Relaxed structures from a DFT study of the etch step *W + *OH + HCl(g) → *W-Cl + H2O(g) (HCl turning OH into H2O; once the site has reacted with 1 HCl) on W(110), with half a layer of O in threefold hollows (2×1)

They can include metastable forms and reference structures, such as a clean host or a free molecule. Learned potentials proposed many of the starting structures, and made any amorphous part.

A slab (Cl2O7W64), relaxed in r2SCAN+rVV10 with the first 32 atoms held:
73
Lattice="10.9511 0 0 -3.6504 10.3248 0 0 0 25" pbc="T T F"
W 0.91 1.29 6
W 3.65 1.29 6
W 6.39 1.29 6
W 9.13 1.29 6
W 0 3.87 6
W 2.74 3.87 6
W 5.48 3.87 6
W 8.21 3.87 6
W -0.91 6.45 6
W 1.83 6.45 6
W 4.56 6.45 6
W 7.3 6.45 6
W -1.83 9.03 6
W 0.91 9.03 6
W 3.65 9.03 6
W 6.39 9.03 6
W 0 0 8.24
W 2.74 0 8.24
W 5.48 0 8.24
W 8.21 0 8.24
W -0.91 2.58 8.24
W 1.83 2.58 8.24
W 4.56 2.58 8.24
W 7.3 2.58 8.24
W 0.91 5.16 8.24
W 3.65 5.16 8.24
W 6.39 5.16 8.24
W 9.121 5.16 8.24
W 0 7.74 8.24
W 2.74 7.74 8.24
W 5.48 7.74 8.24
W 8.211 7.74 8.24
W 9.113 1.301 10.446
W 6.376 9.045 10.45
W 0.914 1.295 10.494
W 3.639 1.297 10.489
W 6.372 1.301 10.512
W -0.007 3.879 10.497
W 2.727 3.875 10.47
W 5.465 3.886 10.513
W 8.192 3.892 10.466
W -0.921 6.459 10.502
W 1.81 6.461 10.456
W 4.561 6.456 10.51
W 7.276 6.465 10.465
W -1.837 9.031 10.492
W 0.897 9.043 10.478
W 3.633 9.045 10.5
W 9.935 2.662 12.647
W 3.526 5.237 12.644
W 5.403 0.031 12.713
W 10.861 0.091 12.652
W 1.801 2.563 12.712
W 7.321 2.55 12.695
W 4.448 2.67 12.709
W 0.938 5.141 12.72
W 6.412 5.127 12.748
W 9.022 5.263 12.673
W 0.014 7.723 12.714
W 5.474 7.719 12.697
W 2.662 7.808 12.672
W 8.116 7.832 12.664
W -0.921 10.302 12.739
W 4.602 10.3 12.686
O 6.921 0.913 13.842
O 4.089 8.695 13.842
O 1.291 0.922 13.857
O 0.397 3.493 13.853
O 5.963 3.454 13.869
O -0.49 6.057 13.852
O -1.398 8.608 13.879
Cl 5.04 6.019 14.594
Cl 4.189 0.846 14.705

A slab (Cl2O7W64), relaxed in r2SCAN+rVV10 with the first 32 atoms held:
73
Lattice="10.9511 0 0 -3.6504 10.3248 0 0 0 25" pbc="T T F"
W 0.913 1.291 6
W 3.65 1.291 6
W 6.388 1.291 6
W 9.126 1.291 6
W 0 3.872 6
W 2.738 3.872 6
W 5.475 3.872 6
W 8.213 3.872 6
W -0.913 6.453 6
W 1.825 6.453 6
W 4.563 6.453 6
W 7.301 6.453 6
W -1.825 9.034 6
W 0.913 9.034 6
W 3.65 9.034 6
W 6.388 9.034 6
W 0 0 8.235
W 2.738 0 8.235
W 5.476 0 8.235
W 8.213 0 8.235
W -0.913 2.581 8.235
W 1.825 2.581 8.235
W 4.563 2.581 8.235
W 7.301 2.581 8.235
W -1.825 5.162 8.235
W 0.913 5.162 8.235
W 3.65 5.162 8.235
W 6.388 5.162 8.235
W -2.738 7.744 8.235
W 0 7.744 8.235
W 2.738 7.744 8.235
W 5.475 7.744 8.235
W 9.106 1.308 10.445
W 7.287 6.469 10.443
W 0.898 1.287 10.49
W 3.636 1.302 10.479
W 6.372 1.314 10.506
W -0.001 3.867 10.493
W 2.73 3.861 10.491
W 5.472 3.882 10.493
W 8.197 3.888 10.459
W -0.911 6.458 10.495
W 1.812 6.461 10.464
W 4.548 6.464 10.491
W -1.829 9.04 10.496
W 0.908 9.036 10.465
W 6.365 9.039 10.465
W 3.633 9.058 10.487
W 10.862 0.11 12.647
W 9.955 2.673 12.646
W 3.606 5.207 12.596
W 9.024 5.262 12.64
W 5.493 7.729 12.63
W 5.381 0.049 12.658
W 7.325 2.576 12.705
W 0.908 5.138 12.726
W 6.374 5.173 12.694
W 0.002 7.729 12.7
W 2.684 7.78 12.716
W 8.104 7.809 12.666
W -0.907 10.28 12.709
W 4.578 10.323 12.693
W 1.845 2.549 12.777
W 4.491 2.605 12.773
O 6.808 0.908 13.847
O -0.511 6.083 13.838
O -1.41 8.636 13.848
O 1.314 0.824 13.878
O 0.384 3.47 13.875
O 5.976 3.574 13.877
O 4.184 8.678 13.85
Cl 2.514 6.099 14.665
Cl 3.279 2.83 14.875
